Relaxed structures: amorphous SiO2/HfO2 with an oxide layer of 50% Tc and 50% Y

Each slab has the added oxide between SiO2 below and HfO2 above. Learned potentials melted, quenched and relaxed it. DFT then relaxed only its middle, for up to 12 steps.

A slab (Hf24O116Si24Tc4Y4), relaxed in r2SCAN:
172
Lattice="10.5 0 0 0 10.5 0 0 0 31" pbc="T T F"
O 7.487 4.775 5.282
O 4.785 4.361 5.391
O 6.222 2.207 5.554
O 9.976 4.324 5.715
O 9.567 6.902 5.747
O 2.153 3.563 5.751
Si 6.265 3.812 5.84
O 0.274 1.742 6.041
Si 8.825 5.439 6.045
O 1.538 8.068 5.967
O 9.984 9.557 6.136
O 6.051 10.086 6.114
O 8.296 1.01 6.207
Si 0.625 3.317 6.285
Si 3.409 4.463 6.274
O 2.889 5.972 6.295
O 4.306 8.141 6.371
Si 6.728 1.001 6.538
Si 10.488 8.053 6.485
Si 9.77 0.587 6.628
Si 2.859 7.511 6.735
Si 5.507 8.925 7.117
O 6.395 3.799 7.46
O 8.242 5.737 7.531
O 6.797 7.999 7.555
O 0.604 3.731 7.839
O 3.838 4.085 7.808
O 0.049 7.833 8.136
O 9.853 0.628 8.235
O 6.477 1.127 8.165
Si 7.15 6.618 8.348
O 2.609 7.785 8.319
O 4.895 9.647 8.435
Si 5.287 4.387 8.47
O 5.663 5.964 8.536
Si 1.267 8.194 9.138
Si 5.883 0.137 9.302
Si 0.594 3.593 9.432
Si 0.164 0.55 9.612
O 1.19 9.781 9.566
O 0.823 2.023 9.882
O 5.469 3.734 9.936
O 7.61 6.859 9.857
O 9.667 4.147 9.958
O 1.714 4.542 10.086
O 7.181 10.039 10.104
O 4.873 0.788 10.338
O 1.125 7.21 10.397
O 9.673 0.377 10.905
Si 1.983 5.926 10.899
O 3.527 6.249 10.915
Si 8.325 9.983 11.282
O 7.707 3.314 11.362
Si 6.102 3.643 11.444
Si 8.989 4.276 11.421
Si 7.909 7.141 11.417
O 8.883 8.45 11.395
Si 4.376 1.268 11.79
O 2.829 1.587 11.768
O 8.718 5.804 11.902
O 5.369 2.446 12.234
O 5.968 4.935 12.33
O 1.453 5.701 12.442
O 6.648 7.563 12.381
O 10.122 3.709 12.487
Y 4.572 6.406 12.683
O 7.76 10.436 12.703
O 4.658 0.087 12.907
Y 1.16 1.523 12.952
Si 0.795 4.534 13.329
O 4.115 8.289 13.611
O 1.765 3.39 13.787
Y 6.389 9.285 13.809
Si 3.651 9.79 13.994
O 2.164 10.337 13.951
O 0.075 5.33 14.598
O 3.374 5.726 14.751
O 8.998 3.377 15.067
O 0.501 1.559 15.311
O 8.341 6.675 15.291
O 4.553 9.974 15.35
O 3.157 1.776 15.602
O 7.985 1.137 15.96
Tc 9.772 6.161 15.998
O 6.91 9.213 15.997
O 0.544 7.388 16.113
Tc 1.818 1.084 16.337
Tc 3.663 6.036 16.41
O 1.158 9.858 16.442
Tc 8.478 2.78 16.549
O 5.218 5.505 16.733
O 3.61 7.754 16.719
Si 7.616 10.315 16.9
O 7.058 3.516 17.006
O 9.575 4.782 17.078
Hf 4.873 9.407 17.294
O 2.486 5.34 17.471
O 3.189 0.062 17.598
O 8.996 9.91 17.593
O 9.283 7.174 17.74
Hf 0.142 8.79 17.722
O 6.35 0.382 17.812
O 1.567 1.939 17.828
O 9.36 2.248 18.02
O 5.831 7.896 18.281
O 0.98 7.457 19.187
O 0.664 10.146 19.28
O 7.845 5.398 19.431
O 4.363 5.69 19.369
Hf 2.721 0.862 19.452
O 0.718 4.873 19.482
Hf 9.691 6.237 19.493
O 4.494 9.945 19.474
Hf 6.094 6.475 19.628
O 4.188 2.061 19.657
O 7.94 0.233 19.829
Hf 5.943 1.129 19.765
Hf 2.507 6.026 19.767
Hf 9.781 1.17 19.864
O 6.818 2.783 20.167
O 1.214 2.016 20.386
O 9.229 7.929 20.562
O 2.931 7.701 20.88
O 9.393 2.761 21.006
O 6.199 8.04 20.958
Hf 7.756 4.156 21.13
Y 0.912 8.862 21.079
Hf 0.712 3.788 21.179
Hf 4.376 9.016 21.21
Hf 7.87 9.288 21.172
O 2.693 10.35 21.406
O 2.323 5.097 21.504
O 9.623 5.28 21.521
O 6.029 0.062 21.579
O 6.275 5.412 21.564
O 9.681 10.423 21.599
O 0.85 4.063 23.243
O 4.352 4.06 23.242
O 7.847 4.062 23.241
O 0.854 9.313 23.247
O 4.347 9.311 23.241
O 7.849 9.311 23.244
O 0.849 1.341 23.439
O 4.348 1.339 23.44
O 7.849 1.338 23.438
O 0.85 6.591 23.438
O 4.35 6.588 23.436
O 7.85 6.59 23.438
Hf 2.598 0.226 23.729
Hf 6.097 0.226 23.726
Hf 9.599 0.228 23.729
Hf 2.599 5.476 23.724
Hf 6.099 5.476 23.724
Hf 9.599 5.478 23.725
Hf 0.849 2.814 24.828
Hf 4.349 2.814 24.829
Hf 7.848 2.814 24.826
Hf 0.851 8.062 24.83
Hf 4.35 8.063 24.826
Hf 7.85 8.063 24.829
O 2.6 4.109 25.2
O 6.099 4.11 25.202
O 9.596 4.11 25.199
O 6.1 6.917 25.25
O 2.603 9.358 25.206
O 6.097 9.36 25.201
O 9.598 9.359 25.204
O 2.597 1.667 25.255
O 6.099 1.668 25.25
O 9.598 1.669 25.253
O 2.601 6.915 25.251
O 9.6 6.917 25.252

A slab (Hf24O116Si24Tc4Y4), relaxed in r2SCAN:
172
Lattice="10.5 0 0 0 10.5 0 0 0 31" pbc="T T F"
O 8.751 1.072 5.348
O 0.899 1.515 5.465
O 9.747 3.645 5.556
O 7.981 8.925 5.626
O 6.188 0.344 5.826
O 9.071 6.394 5.832
O 3.649 1.097 5.88
Si 9.928 2.061 5.936
Si 7.746 10.481 6.065
O 7.373 4.471 6.204
Si 8.949 4.845 6.337
Si 2.13 1.106 6.463
Si 8.864 7.868 6.507
O 10.311 8.581 6.586
Si 5.07 1.144 6.678
O 5.533 2.681 6.844
O 1.906 10.106 7.04
Si 6.373 3.944 7.355
O 9.815 1.931 7.565
O 2.064 2.247 7.597
O 8.029 0.079 7.671
O 5.334 5.141 7.696
Si 0.784 9.171 7.723
O 9.45 4.824 7.894
O 8.181 7.773 7.992
O 4.922 0.519 8.178
O 1.421 7.861 8.409
Si 9.256 0.728 8.504
O 7.304 3.575 8.649
O 10.433 10.126 8.735
O 3.167 4.187 8.845
Si 4.35 5.271 8.964
O 3.718 6.763 9.044
Si 2.384 2.801 9.06
Si 8.443 4.689 9.194
Si 4.693 1.127 9.649
O 7.542 6.009 9.571
Si 2.193 7.092 9.577
Si 8.102 7.546 9.567
O 3.201 1.681 9.851
O 5.738 2.34 9.927
O 1.072 3.119 9.917
O 1.316 5.782 9.945
O 8.669 0.747 10.056
O 7.349 8.865 10.184
O 9.482 4.431 10.409
O 4.971 4.773 10.403
O 9.49 7.426 10.422
Si 0.595 4.496 10.616
O 4.86 0.123 10.9
O 2.294 8.056 10.869
Si 5.799 3.541 11.05
Si 8.05 10.083 11.07
O 7.094 4.304 11.656
O 7.08 0.41 12.086
Si 9.416 7.668 12.053
O 8.99 9.252 12.109
Si 5.543 0.839 12.189
O 1.058 4.509 12.167
O 5.367 2.501 12.313
Si 1.992 7.888 12.441
O 5.868 6.682 12.552
Si 7.025 5.595 12.736
O 8.475 6.465 12.67
O 0.407 7.657 12.698
O 2.699 6.529 13.008
O 2.715 9.121 13.193
Si 2.112 4.988 13.305
O 3.512 4.217 13.428
O 4.716 0.464 13.524
O 1.214 0.604 13.65
O 6.498 4.837 14.123
Si 3.857 9.726 14.18
Y 4.813 6.474 14.413
Y 4.913 3.108 14.65
O 1.348 5.051 14.722
O 4.79 8.615 14.757
O 8.149 8.58 14.803
O 6.971 1.965 14.89
Tc 1.348 1.011 15.27
O 1.948 2.602 15.267
O 3.09 0.066 15.402
O 9.238 3.475 15.388
O 0.882 8.866 15.619
O 10.147 0.816 15.752
O 2.843 7.002 15.796
O 9.013 6.295 16.011
Tc 7.906 2.772 16.091
O 4.138 4.715 16.096
Tc 7.981 7.608 16.156
O 6.37 7.009 16.264
Hf 2.042 4.874 16.543
O 4.548 2.109 16.734
O 6.881 3.998 16.793
Tc 1.769 7.996 16.77
O 1.594 0.738 17.222
O 8.374 1.632 17.316
O 0.979 6.517 17.349
O 0.735 3.705 17.422
O 3.129 8.869 17.53
Hf 3.728 0.551 17.619
O 8.457 8.589 17.584
Hf 10.017 0.191 17.819
Hf 5.015 4.145 17.977
O 0.626 8.999 18.226
O 3.068 4.173 18.509
O 4.87 9.999 18.839
Hf 1.47 2.939 19.045
O 5.282 5.831 19.035
O 5.915 2.782 19.083
O 10.492 1.514 19.22
O 2.959 1.512 19.257
O 2.785 6.968 19.34
O 8.706 10.329 19.404
O 9.926 6.954 19.519
Hf 4.489 8.117 19.513
O 6.562 7.863 19.73
Hf 8.519 8.335 19.81
Hf 1.183 8.043 20.073
O 1.108 4.187 20.495
O 2.878 9.265 20.526
O 7.71 4.486 20.703
Hf 6.384 2.859 20.939
Y 3.067 5.378 20.907
Hf 6.374 6.03 20.922
O 10.255 9.236 20.943
Hf 9.809 0.702 21.015
Y 9.791 5.36 21.038
Hf 3.082 0.644 21.092
O 5.087 4.397 21.262
O 4.633 7.13 21.419
O 1.248 1.446 21.484
O 4.732 1.661 21.548
O 8.193 1.808 21.512
O 8.182 7.051 21.514
O 1.213 6.759 21.568
O 2.946 0.456 23.194
O 6.45 0.455 23.195
O 9.945 0.461 23.196
O 2.944 5.704 23.199
O 6.445 5.706 23.196
O 9.952 5.712 23.201
O 2.947 2.982 23.391
O 6.449 2.982 23.39
O 9.947 2.989 23.387
O 2.947 8.231 23.393
O 6.449 8.232 23.391
O 9.949 8.238 23.39
Hf 1.195 1.871 23.677
Hf 4.697 1.869 23.678
Hf 8.199 1.87 23.68
Hf 1.197 7.119 23.685
Hf 4.697 7.118 23.682
Hf 8.199 7.121 23.681
Hf 2.946 4.454 24.782
Hf 6.448 4.453 24.78
Hf 9.948 4.455 24.782
Hf 2.948 9.705 24.779
Hf 6.449 9.705 24.779
Hf 9.948 9.707 24.78
O 1.196 0.5 25.149
O 4.697 0.497 25.151
O 8.196 0.498 25.155
O 1.196 3.305 25.206
O 4.698 3.305 25.204
O 8.199 3.306 25.208
O 1.198 5.748 25.161
O 4.696 5.747 25.154
O 8.195 5.747 25.152
O 1.198 8.559 25.209
O 4.698 8.556 25.205
O 8.199 8.556 25.207

A slab (Hf24O116Si24Tc4Y4), relaxed in r2SCAN:
172
Lattice="10.5 0 0 0 10.5 0 0 0 32" pbc="T T F"
O 8.5 3.417 5.494
O 6.526 1.433 6.012
Si 7.221 2.867 6.414
O 3.839 0.305 6.582
O 5.876 3.805 6.627
Si 9.366 3.855 6.884
Si 5.399 0.698 6.979
O 9.153 5.465 7.036
O 0.466 3.497 7.104
O 6.089 9.77 7.246
O 1.533 9.385 7.433
Si 2.679 0.043 7.73
O 3.312 3.668 7.727
O 8.234 2.994 7.766
O 7.688 7.738 7.824
Si 4.943 3.433 7.937
O 1.906 1.447 7.962
Si 1.785 3.06 8.029
O 5.182 1.82 8.169
Si 8.811 6.591 8.157
O 10.291 7.312 8.349
Si 6.584 8.789 8.414
Si 1.046 8.331 8.612
O 5.242 8.067 9.036
O 5.672 4.279 9.117
O 2.461 7.602 9.055
O 3.459 9.999 9.076
O 8.081 5.749 9.354
O 1.367 3.552 9.525
O 7.314 9.8 9.463
Si 3.756 8.474 9.608
O 0.505 9.265 9.826
Si 6.764 5.029 10.051
Si 1.48 4.206 10.944
O 0.556 5.529 10.871
Si 7.794 10.284 10.942
O 7.272 3.838 11.025
O 6.046 6.085 11.114
O 3.784 8.425 11.222
O 8.289 1.31 11.278
O 2.967 4.704 11.37
Si 0.156 9.058 11.407
O 9.127 9.547 11.471
O 8.691 5.754 11.893
O 6.507 10.026 11.904
O 0.909 3.268 12.149
Si 10.222 6.105 12.128
O 10.407 7.656 12.124
O 1.555 9.437 12.222
Si 7.954 4.403 12.377
Si 2.797 8.415 12.515
Si 3.062 5.403 12.84
Si 5.937 6.102 12.752
O 2.361 6.872 12.772
Si 8.568 1.668 12.854
O 8.856 3.252 12.994
O 4.588 1.094 13.079
Si 6.003 0.379 13.195
O 4.544 5.561 13.308
O 6.921 5.013 13.442
O 6.067 7.574 13.396
O 0.071 5.385 13.535
O 9.773 0.922 13.618
O 7.192 1.375 13.65
Si 0.836 3.958 13.647
O 2.377 4.417 13.925
O 3.674 8.82 13.859
Si 5.186 8.346 14.521
O 5.814 9.867 14.517
O 1.633 0.801 14.701
O 0.322 3.028 14.816
Y 3.611 0.605 14.869
Si 0.181 1.396 14.907
O 1.314 8.669 15.518
O 5.081 7.73 15.969
O 5.296 1.855 16.052
O 7.78 4.365 16.148
O 3.967 4.587 16.183
O 10.079 1.112 16.343
O 1.273 5.248 16.352
O 7.296 0.044 16.71
Tc 2.534 4.348 17.021
O 4.313 10.162 17.013
Tc 5.762 0.662 17.202
O 2.114 2.647 17.18
Tc 1.3 8.531 17.2
O 7.496 6.739 17.571
O 10.257 7.868 17.634
Tc 7.746 4.997 17.688
O 2.6 7.519 17.692
O 1.615 10.111 17.842
Y 8.211 8.914 18.071
Y 4.799 7.647 18.213
Y 0.296 1.538 18.272
O 6.338 4.404 18.472
O 9.229 4.486 18.465
O 2.793 4.964 18.632
O 5.929 1.466 18.683
O 6.135 9.303 18.694
O 9.508 10.419 18.776
O 4.864 6.293 20.009
O 8.29 8.423 20.22
O 0.731 3.32 20.252
O 4.058 8.718 20.274
O 0.898 0.731 20.363
O 4.107 0.74 20.423
O 7.808 5.848 20.364
O 0.701 5.855 20.432
O 7.79 3.341 20.547
O 0.852 8.704 20.52
O 7.701 0.424 20.642
O 4.245 3.651 20.551
Hf 5.835 10.13 20.617
Hf 2.381 4.65 20.656
Hf 6.088 4.713 20.758
Hf 9.495 4.698 20.759
Hf 9.598 9.979 20.772
Hf 2.493 10.004 20.911
Hf 4.399 7.336 21.818
O 2.693 6.202 21.904
Hf 0.795 7.288 21.931
Hf 7.855 7.308 21.878
Hf 7.724 1.978 21.991
Hf 0.767 2.093 21.976
Hf 4.227 2.155 21.962
O 6.056 8.741 22.139
O 5.893 0.998 22.189
O 9.575 0.966 22.191
O 6.065 6.165 22.229
O 9.519 6.169 22.208
O 2.495 0.951 22.336
O 2.409 3.497 22.364
O 6.018 3.467 22.422
O 9.627 3.492 22.4
O 2.593 8.69 22.439
O 9.547 8.682 22.434
O 0.793 2.329 24.069
O 4.29 2.322 24.07
O 7.787 2.326 24.073
O 0.791 7.579 24.07
O 4.292 7.574 24.061
O 7.791 7.577 24.066
O 4.291 4.848 24.258
O 0.79 4.856 24.267
O 7.793 4.852 24.26
O 0.793 10.105 24.256
O 4.293 10.1 24.264
O 7.793 10.105 24.259
Hf 2.542 8.988 24.548
Hf 6.043 8.987 24.548
Hf 9.543 8.988 24.548
Hf 2.538 3.737 24.552
Hf 6.041 3.733 24.552
Hf 9.542 3.74 24.554
Hf 4.293 6.321 25.645
Hf 7.792 6.324 25.649
Hf 0.793 1.072 25.65
Hf 4.292 1.071 25.655
Hf 7.793 1.071 25.654
Hf 0.792 6.326 25.655
O 2.538 2.365 26.027
O 6.037 2.366 26.03
O 9.544 2.364 26.024
O 2.544 7.616 26.021
O 6.041 7.616 26.02
O 9.541 7.618 26.022
O 2.544 5.175 26.078
O 6.042 5.175 26.072
O 9.54 5.176 26.083
O 2.54 10.422 26.077
O 6.045 10.424 26.076
O 9.543 10.423 26.076

A slab (Hf24O116Si24Tc4Y4), relaxed in r2SCAN:
172
Lattice="10.5 0 0 0 10.5 0 0 0 31" pbc="T T F"
O 1.021 2.878 5.425
O 8.848 3.365 5.405
O 9.662 0.844 5.556
O 3.728 3.622 5.591
O 1.872 5.429 5.612
O 8.555 5.945 5.635
O 8.934 8.699 5.553
O 5.6 1.878 5.893
Si 10.038 2.383 5.945
O 6.349 4.383 5.887
Si 2.183 3.877 6.021
Si 7.954 4.515 6.151
O 3.03 7.819 6.239
Si 5.149 3.364 6.339
Si 8.817 10.15 6.287
Si 9.135 7.288 6.354
O 4.617 9.996 6.408
O 7.244 10.468 6.404
O 0.26 7.228 6.532
Si 1.817 6.752 6.567
Si 5.798 0.552 6.784
Si 4.233 8.568 7.074
O 5.679 7.827 7.269
O 10.024 2.492 7.573
O 2.139 3.711 7.642
O 8.223 7.359 7.713
O 8.171 4.303 7.767
O 9.385 9.998 7.789
O 4.959 3.397 7.967
O 2.187 6.271 8.079
O 5.723 0.973 8.366
Si 6.803 7.678 8.438
Si 9.48 3.697 8.515
O 0.044 4.913 8.618
O 3.749 8.803 8.588
O 1.15 9.013 8.586
O 3.1 0.855 8.663
Si 1.66 4.864 8.674
Si 4.445 1.932 8.757
Si 10.202 9.527 9.07
Si 2.573 9.811 9.109
O 6.862 9.057 9.337
O 0.235 0.583 9.574
O 6.251 6.566 9.551
O 9.356 2.861 9.943
O 2.241 4.607 10.135
O 4.444 2.415 10.26
O 9.597 8.857 10.374
Si 10.331 1.704 10.672
O 2.569 9.593 10.742
Si 6.62 9.461 10.911
O 5.463 0.103 11.098
Si 5.648 6.725 11.09
O 4.172 7.47 11.156
O 0.978 2.673 11.332
Si 5.085 1.67 11.537
Si 1.399 4.21 11.452
O 7.82 10.195 11.643
O 6.548 7.984 11.689
O 0.376 5.38 11.848
Si 3.224 8.595 11.826
Si 9.342 9.695 11.837
O 10.006 0.699 11.929
O 6.228 2.672 12.045
O 5.583 5.373 11.968
O 2.001 7.57 12.439
O 3.815 1.48 12.516
O 7.938 4.723 12.611
O 2.491 4.463 12.738
Si 6.454 4.138 12.838
Y 9.104 6.417 12.907
O 9.6 8.572 12.904
O 3.759 9.412 13.113
Tc 1.964 6.071 13.43
Si 3.769 0.446 13.749
O 0.505 5.999 14.269
O 2.163 0.564 14.363
O 6.026 3.841 14.357
O 3.151 6.308 14.56
O 7.988 6.85 14.812
O 4.793 0.85 14.854
Tc 1.426 0.541 16.019
O 5.616 7.756 16.014
Y 5.921 2.354 16.12
O 0.274 1.766 16.205
Tc 7.248 7.43 16.285
O 0.682 9.572 16.344
O 0.095 6.756 16.483
O 8.012 8.924 16.831
O 1.836 4.619 16.894
O 9.466 4.331 17.089
O 2.726 0.842 17.161
O 7.841 1.865 17.196
O 5.676 0.409 17.294
Tc 0.344 5.375 17.444
O 7.393 6.255 17.464
O 5.018 3.414 17.879
Hf 7.453 10.495 18.207
Y 2.724 3.204 18.547
O 9.558 0.484 18.646
Hf 9.185 2.683 18.599
Hf 4.247 10.301 18.673
O 0.478 3.692 18.969
O 0.486 6.2 18.963
O 2.761 9.048 19.141
O 5.883 9.271 19.113
O 4.331 1.597 19.46
O 7.942 3.946 19.49
O 7.116 1.413 19.714
Hf 5.851 3.144 19.707
O 2.713 4.882 19.84
O 1.909 1.489 19.873
O 8.001 8.72 20.097
Hf 0.309 0.278 20.288
O 5.9 5.08 20.391
O 0.436 8.681 20.504
O 9.71 2.089 20.578
Hf 0.914 4.963 20.787
Hf 6.009 8.683 21.028
O 4.37 7.477 21.12
Hf 2.595 8.546 21.07
O 4.233 10.07 21.076
Hf 7.736 5.097 21.238
O 9.559 6.043 21.157
Hf 3.296 1.411 21.369
O 4.486 3.092 21.352
Hf 8.119 1.331 21.507
Y 4.006 5.318 21.529
Hf 9.249 8.213 21.453
O 1.834 6.622 21.785
O 9.473 10.313 21.756
O 7.206 3.21 21.888
O 1.59 3.478 21.908
O 7.087 6.982 21.881
O 1.803 10.378 21.884
O 6.787 10.307 21.954
O 8.252 1.55 23.52
O 3.005 1.553 23.539
O 8.253 5.045 23.523
O 3.003 5.051 23.538
O 3.006 8.547 23.538
O 8.253 8.55 23.521
O 0.477 1.549 23.726
O 5.724 1.546 23.723
O 0.479 5.045 23.729
O 5.724 5.047 23.717
O 5.725 8.546 23.714
O 0.48 8.55 23.728
Hf 1.595 3.297 24.024
Hf 6.842 3.297 24.001
Hf 1.596 6.798 24.022
Hf 6.843 6.796 24.001
Hf 1.593 10.3 24.021
Hf 6.841 10.296 24
Hf 4.26 1.545 25.121
Hf 9.501 1.546 25.109
Hf 4.26 5.046 25.118
Hf 9.505 5.044 25.111
Hf 4.262 8.544 25.116
Hf 9.504 8.547 25.109
O 0.152 3.294 25.546
O 2.966 3.301 25.498
O 5.408 3.297 25.534
O 8.21 3.296 25.476
O 0.151 6.797 25.538
O 2.965 6.798 25.498
O 5.409 6.796 25.532
O 8.211 6.798 25.476
O 0.15 10.297 25.542
O 2.964 10.3 25.493
O 5.408 10.291 25.534
O 8.209 10.302 25.475

A slab (Hf24O116Si24Tc4Y4), relaxed in r2SCAN:
172
Lattice="10.5 0 0 0 10.5 0 0 0 31" pbc="T T F"
O 0.058 4.29 5.278
O 0.013 8.662 5.27
O 8.322 10.027 5.348
O 9.067 2.102 5.386
O 1.52 6.485 5.52
O 8.272 7.332 5.543
O 2.605 4.09 5.643
O 2.578 8.879 5.609
O 6.614 1.457 5.667
O 8.034 4.657 5.74
Si 9.26 3.594 5.947
Si 9.034 8.709 5.919
Si 8.101 0.973 6.022
Si 1.323 4.971 6.017
Si 1.286 8.006 5.998
O 4.821 10.1 6.033
O 4.25 2.17 6.127
O 4.728 7.453 6.164
Si 5.319 1.043 6.523
O 4.949 4.838 6.465
Si 8.076 6.075 6.547
Si 3.943 8.838 6.459
Si 3.852 3.66 6.555
Si 5.199 6.271 7.17
O 6.773 6.34 7.431
O 9.126 8.83 7.544
O 8.233 0.871 7.645
O 9.481 3.463 7.564
O 1.112 4.947 7.645
O 9.29 6.03 7.628
O 1.049 8.034 7.61
O 3.565 8.89 8.038
O 5.707 0.946 8.113
O 3.523 3.583 8.115
Si 10.117 4.784 8.268
Si 10.39 8.672 8.546
O 4.507 6.543 8.617
Si 7.152 0.854 8.864
O 1.491 1.993 8.892
O 0.272 10.116 9.107
Si 2.865 2.767 9.322
Si 3.865 8.006 9.36
O 10.18 7.576 9.711
O 3.907 1.646 9.841
O 7.541 2.108 9.814
O 10.041 4.658 9.843
O 7.328 10.026 9.809
Si 0.867 0.864 9.921
O 4.269 9.347 10.309
O 2.799 7.301 10.368
O 2.459 3.834 10.485
O 10.113 1.573 10.696
O 2.047 0.293 10.899
Si 3.727 0.332 10.856
Si 8.572 1.934 11.068
Si 9.961 7.615 11.3
Si 9.624 4.634 11.388
Si 7.681 9.707 11.402
O 9.162 8.97 11.578
O 8.543 3.458 11.697
O 9.098 6.196 11.697
Si 2.435 7.169 11.947
O 7.952 0.742 11.991
Si 2.013 4.092 12.021
O 0.861 7.563 12.09
O 6.704 8.653 12.076
O 4.488 0.852 12.161
O 0.418 4.261 12.24
O 2.563 5.586 12.439
O 5.368 5.132 12.803
Y 4.765 2.829 13.013
O 2.682 3.054 12.991
Y 7.054 6.753 13.031
O 3.456 7.73 13.043
O 8.1 4.759 14.024
Hf 4.143 6.124 14.118
O 6.71 2.339 14.23
O 8.753 7.712 14.198
O 9.34 10.43 14.729
O 5.877 6.762 14.834
O 4.259 4.11 15.024
Tc 7.697 3.477 15.067
O 0.831 8.553 15.079
O 10.244 5.518 15.224
Tc 9.659 8.841 15.193
O 9.097 2.743 15.765
O 3.532 6.653 16.064
O 1.968 4.314 16.227
O 6.782 4.115 16.343
O 3.091 2.097 16.435
Si 3.521 3.642 16.372
Tc 0.569 5.299 16.652
O 9.196 8.648 16.831
Y 5.681 6.182 16.99
O 0.95 6.861 17.183
O 6.5 8.669 17.217
O 8.07 0.526 17.296
O 3.09 9.693 17.296
Hf 2.914 7.797 17.627
O 4.276 4.147 17.705
O 10.027 4.501 17.762
Hf 2.48 0.925 17.879
Y 9.28 2.327 18.139
O 7.401 6.089 18.141
Tc 7.312 9.766 18.228
O 0.679 1.175 18.679
O 4.5 7.192 18.654
O 6.031 0.113 19.043
O 7.608 3.365 19.128
O 2.083 4.91 19.155
O 1.722 8.038 19.189
O 3.501 1.686 19.335
O 8.225 8.897 19.412
O 8.767 1.085 19.847
Hf 3.845 3.814 19.789
Hf 7.524 5.361 19.872
O 5.254 5.223 20.162
O 9.456 6.055 20.228
O 10.433 3.187 20.324
O 4.113 9.097 20.338
Hf 0.729 4.952 20.582
Hf 4.949 7.183 20.714
Hf 0.06 1.122 20.807
Hf 7.335 2.179 20.78
O 5.276 2.537 20.762
Hf 4.592 0.463 20.877
Hf 1.987 8.721 20.912
O 10.458 9.541 20.856
O 6.977 7.147 20.954
O 2.135 0.314 21.255
Hf 9.274 7.86 21.287
O 2.56 4.001 21.437
O 6.514 0.415 21.513
O 7.676 4.012 21.606
O 0.706 7.287 21.717
O 3.235 7.262 21.916
O 8.827 1.521 22.445
O 0.838 1.945 22.735
O 0.541 5.124 22.822
O 4.079 10.236 22.766
O 8.84 6.363 22.977
O 9.013 9.194 23.033
O 5.424 5.577 23.094
O 6.328 8.952 23.175
Hf 1.931 3.746 23.339
Hf 7.357 0.297 23.442
Hf 2.217 0.401 23.375
Hf 6.915 4.059 23.36
O 6.221 2.137 23.515
Hf 1.823 7.008 23.596
O 1.365 8.977 23.711
O 3.244 2.297 23.866
Hf 7.495 7.481 24.122
Hf 9.915 1.982 24.285
O 2.859 5.203 24.345
O 8.549 3.477 24.407
Hf 9.704 5.29 24.502
Hf 4.703 9.117 24.578
Hf 10.088 9.261 24.744
O 7.425 5.553 24.809
O 3.407 7.531 24.804
O 0.736 0.533 24.895
Hf 4.83 1.888 24.948
O 0.511 3.671 24.928
Hf 4.713 5.79 24.909
O 8.737 0.439 24.951
O 0.287 6.95 24.988
O 3.508 0.179 25.108
O 6.021 0.198 25.068
O 5.792 7.503 25.341
O 5.161 3.838 25.423
O 8.554 8.239 25.515
